Relaxed structures: amorphous Hf78Al12Si10 oxide

A learned potential made each cell by melting and quenching, and DFT then relaxed it at 0 K.

A cell of the glass, with its volume free (Al4Hf26O66Si4), relaxed in r2SCAN+rVV10:
100
Lattice="10.6894 0 0 0 10.6894 0 0 0 10.6894" pbc="T T T"
O 1.506 0.745 0.136
O 0.309 9.15 0.07
O 8.866 3.053 0.15
Si 10.394 3.56 0.236
O 2.157 5.37 0.225
O 7.484 5.475 0.243
Hf 2.374 9.518 0.236
Hf 0.622 6.896 0.355
O 10.168 5.163 0.482
O 4.161 6.991 0.548
O 7.695 10.237 0.472
Hf 7.892 1.706 1.22
O 6.226 3.173 1.233
O 6.696 7.95 1.341
O 9.8 0.853 1.408
O 0.791 3.165 1.385
Hf 9.548 9.541 1.379
O 5.41 10.327 1.353
O 1.834 7.998 1.573
Si 6.788 9.504 1.699
O 3.145 2.333 1.855
O 9.808 7.373 1.858
O 2.877 10.419 1.903
Hf 2.668 4.263 1.956
Hf 8.751 5.562 2.047
Hf 1.268 1.192 2.178
Hf 5.335 6.722 2.169
O 8.369 3.419 2.582
Hf 4.304 0.897 2.81
O 6.536 1.391 2.834
O 1.502 5.828 2.809
O 4.439 4.883 2.904
O 6.957 5.655 2.939
O 7.929 9.631 2.868
O 0.127 9.785 2.965
Hf 6.261 3.678 3.105
Hf 0.999 7.795 3.494
O 9.912 5.004 3.637
O 4.773 7.819 3.595
O 0.236 2.074 3.733
O 2.569 0.944 3.984
O 2.278 3.816 4.041
O 4.823 2.55 4.095
O 8.7 1.121 4.237
Al 0.898 4.936 4.305
O 5.153 10.465 4.364
Hf 9.274 3.129 4.48
O 2.359 8.652 4.527
O 9.782 8.001 4.592
Hf 9.535 10.048 4.701
O 7.226 3.056 4.814
Hf 6.783 0.942 4.861
Hf 3.915 4.023 5.19
Hf 4.194 8.877 5.178
O 0.965 6.401 5.307
Hf 1.395 1.728 5.392
O 0.344 3.687 5.611
O 0.328 0.092 5.677
O 5.694 4.929 5.74
O 7.709 9.96 5.769
O 8.708 4.943 6.014
Hf 9.733 6.737 6.153
O 3.221 5.547 6.3
O 5.722 7.905 6.263
O 3.389 2.467 6.43
O 5.947 1.79 6.602
O 8.804 2.486 6.676
O 3.934 10.588 6.743
Hf 7.141 3.745 6.777
Al 7.084 8.814 6.994
O 3.352 8.103 7.099
Si 4.446 1.428 7.173
O 0.27 8.066 7.212
Hf 5.018 6.209 7.307
O 8.277 7.529 7.317
O 0.887 2.032 7.403
Hf 1.837 6.703 7.415
Hf 10.213 3.633 7.538
O 0.145 5.537 7.695
Al 3.321 9.565 8.076
O 5.689 4.229 8.157
O 6.543 9.775 8.341
O 8.242 4.446 8.53
O 1.737 10.019 8.646
O 3.471 5.999 8.705
O 4.508 1.337 8.775
O 6.207 6.801 8.788
O 9.834 10.35 8.755
Al 0.028 8.774 8.853
Hf 0.555 0.924 9.035
Hf 8.077 6.388 9.173
O 1.55 7.565 9.363
O 0.223 3.083 9.466
O 9.635 7.484 9.721
O 4.044 9.542 9.697
Hf 5.784 0.051 9.779
O 6.834 1.787 10.043
Hf 6.447 3.86 10.063
Si 3.642 5.788 10.292
O 4.552 4.504 10.662

A cell of the glass, with its volume free (Al4Hf26O66Si4), relaxed in r2SCAN+rVV10:
100
Lattice="10.6785 0 0 0 10.6785 0 0 0 10.6785" pbc="T T T"
Hf 7.08 6.14 0.358
O 1.648 10.195 0.464
Hf 6.208 1.063 0.731
O 2.516 2.372 0.701
O 7.461 8.113 0.819
Hf 4.286 3.594 0.921
O 6.413 3.121 0.963
O 4.787 10.107 1.049
O 0.022 3.91 1.07
O 0.547 6.629 1.18
O 5.274 6.93 1.245
Hf 10.44 0.075 1.271
Hf 8.606 3.505 1.378
O 3.202 5.45 1.392
Hf 2.937 0.632 1.712
O 7.319 10.485 1.799
O 4.597 1.783 1.895
O 7.882 5.296 1.942
Hf 6.026 8.783 2.16
O 9.318 1.578 2.291
O 1.161 0.917 2.613
Hf 0.816 5.21 2.567
O 5.048 4.389 2.697
O 9.76 9.463 2.78
O 3.667 8.364 2.942
Hf 4.305 6.276 3.052
O 9.708 3.993 3.203
Hf 7.957 0.414 3.633
O 1.715 3.573 3.615
O 5.976 7.324 3.633
O 6.859 2.031 3.694
O 3.519 0.129 3.823
Hf 0.079 2.219 3.837
O 2.454 5.767 3.84
Al 5.743 3.35 3.945
O 10.514 6.362 3.918
O 6.253 9.859 3.884
Hf 9.863 8.224 4.317
Si 3.443 9.216 4.292
O 4.003 2.925 4.569
Si 2.894 4.328 4.687
O 8.254 7.141 4.696
O 9.613 0.862 4.831
Hf 8.964 5.123 4.807
O 6.948 4.391 4.956
O 1.956 9.179 4.987
Al 3.305 1.374 5.123
O 4.358 5.23 5.111
O 8.338 9.587 5.204
Hf 6.647 8.415 5.274
O 1.56 1.6 5.368
O 4.41 8.605 5.444
O 10.12 3.482 5.498
O 2.182 4.184 6.19
O 10.568 8.916 6.16
Al 9.443 10.388 6.378
O 4.26 0.952 6.483
Hf 5.874 5.061 6.548
O 9.509 5.739 6.613
Si 1.493 9.097 6.571
O 6.169 6.988 6.653
Hf 0.577 2.612 6.856
O 6.109 9.498 7.065
O 10.184 1.022 7.269
O 2.456 8 7.292
Hf 4.552 8.048 7.475
O 5.042 3.468 7.609
O 7.315 4.516 7.846
O 1.455 10.154 7.795
Hf 5.495 0.552 7.914
Hf 3.269 4.181 7.94
O 4.141 6.016 7.974
O 8.672 9.921 7.976
O 7.252 1.667 8.053
O 1.937 2.689 8.348
Hf 9.143 5.166 8.431
O 9.979 3.201 8.526
O 4.03 9.817 8.674
Hf 9.129 1.09 9.012
Hf 6.648 3.246 9.339
O 8.273 6.813 9.372
O 5.554 7.705 9.377
Hf 1.92 9.031 9.441
O 0.168 5.306 9.562
O 2.041 6.875 9.582
Hf 8.083 8.826 9.573
O 5.127 1.855 9.748
O 10.669 8.149 9.713
O 6.448 10.192 9.791
O 2.973 4.391 9.908
Hf 1.025 3.226 10.144
Al 4.916 9.234 10.117
O 8.178 4.444 10.245
O 5.476 4.913 10.252
Hf 3.909 6.387 10.293
Si 0.576 6.715 10.257
O 0.007 1.512 10.394
O 7.971 1.932 10.482
O 9.192 10.208 10.466
O 3.457 8.358 10.612

A cell of the glass, with its volume free (Al4Hf26O66Si4), relaxed in r2SCAN+rVV10:
100
Lattice="10.6955 0 0 0 10.6955 0 0 0 10.6955" pbc="T T T"
O 1.287 5.229 0.009
O 7.098 6.853 0.011
O 1.503 7.949 0.114
Al 5.877 8.026 0.071
O 7.557 0.374 0.166
O 2.849 2.471 0.25
Hf 0.956 3.143 0.243
O 4.23 7.628 0.195
O 4.226 4.989 0.294
O 10.341 9.51 0.403
Si 10.536 5.819 0.572
O 2.066 0.021 0.691
O 9.727 4.4 0.742
Si 1.254 9.355 0.904
O 10.204 1.918 1.12
O 6.093 9.236 1.359
Hf 3.735 1.254 1.754
Al 4.534 4.709 1.979
O 10.574 6.592 1.971
Hf 7.227 0.289 2.186
O 1.005 3.629 2.236
Hf 9.69 8.319 2.449
O 5.62 1.404 2.535
O 8.002 2.257 2.507
O 3.903 3.161 2.546
O 1.123 9.122 2.518
Hf 9.659 3.369 2.583
O 3.854 9.823 2.643
O 7.936 7.526 2.734
Si 5.213 8.931 2.718
O 9.061 10.305 2.667
O 6.109 4.541 2.782
O 3.263 5.462 2.923
O 2.395 1.31 3.224
O 5.07 7.41 3.209
Hf 2.306 3.665 3.69
O 8.489 4.615 3.715
O 6.234 9.686 3.74
Hf 7.019 6.131 3.771
Hf 6.652 2.785 3.99
Hf 2.271 10.137 3.972
O 9.942 8.633 4.383
O 7.557 0.897 4.454
O 10.473 3.116 4.541
Hf 3.51 6.619 4.554
Hf 9.378 10.62 4.691
O 0.653 0.321 4.822
O 1.943 5.267 4.933
O 5.44 5.735 5.062
O 2.553 8.354 5.095
O 5.352 1.796 5.295
O 2.528 2.746 5.543
O 8.132 6.371 5.47
Hf 6.069 10.544 5.588
O 3.67 10.581 5.563
O 7.53 3.36 5.801
Hf 9.299 4.563 5.784
Hf 0.668 1.988 6.208
O 10.58 6.123 6.177
Hf 9.454 7.793 6.187
O 8.305 9.674 6.157
O 9.522 1.222 6.374
O 3.537 6.145 6.511
O 5.592 8.792 6.457
Hf 3.831 1.76 6.683
Al 5.127 5.447 6.755
Hf 1.655 5.416 7.029
O 0.432 8.777 6.956
O 0.408 3.777 7.067
Hf 2.47 9.356 7.092
O 1.921 0.751 7.207
O 5.171 3.753 7.247
O 6.797 0.639 7.42
Al 8.577 0.291 7.525
O 8.603 4.624 7.747
Hf 7.224 3.105 7.911
O 5.99 6.6 7.859
Si 5.322 8.116 7.878
O 4.188 0.111 8.096
O 8.856 7.617 8.079
O 3.724 8.066 8.201
O 1.331 6.874 8.419
O 3.229 2.496 8.47
O 3.119 5.062 8.635
O 9.478 10.086 8.741
O 8.574 1.797 8.783
Hf 0 8.364 9.044
O 1.679 9.68 8.97
Hf 7.896 6.117 9.112
O 6.068 8.88 9.152
O 5.838 2.236 9.288
O 6.588 4.516 9.27
Hf 5.917 0.3 9.42
Hf 2.586 0.772 9.442
Hf 4.52 3.802 9.397
O 0.638 1.683 9.548
Hf 2.853 6.604 9.967
O 9.785 6.659 10.103
Hf 9.541 0.772 10.252
O 4.41 0.411 10.65
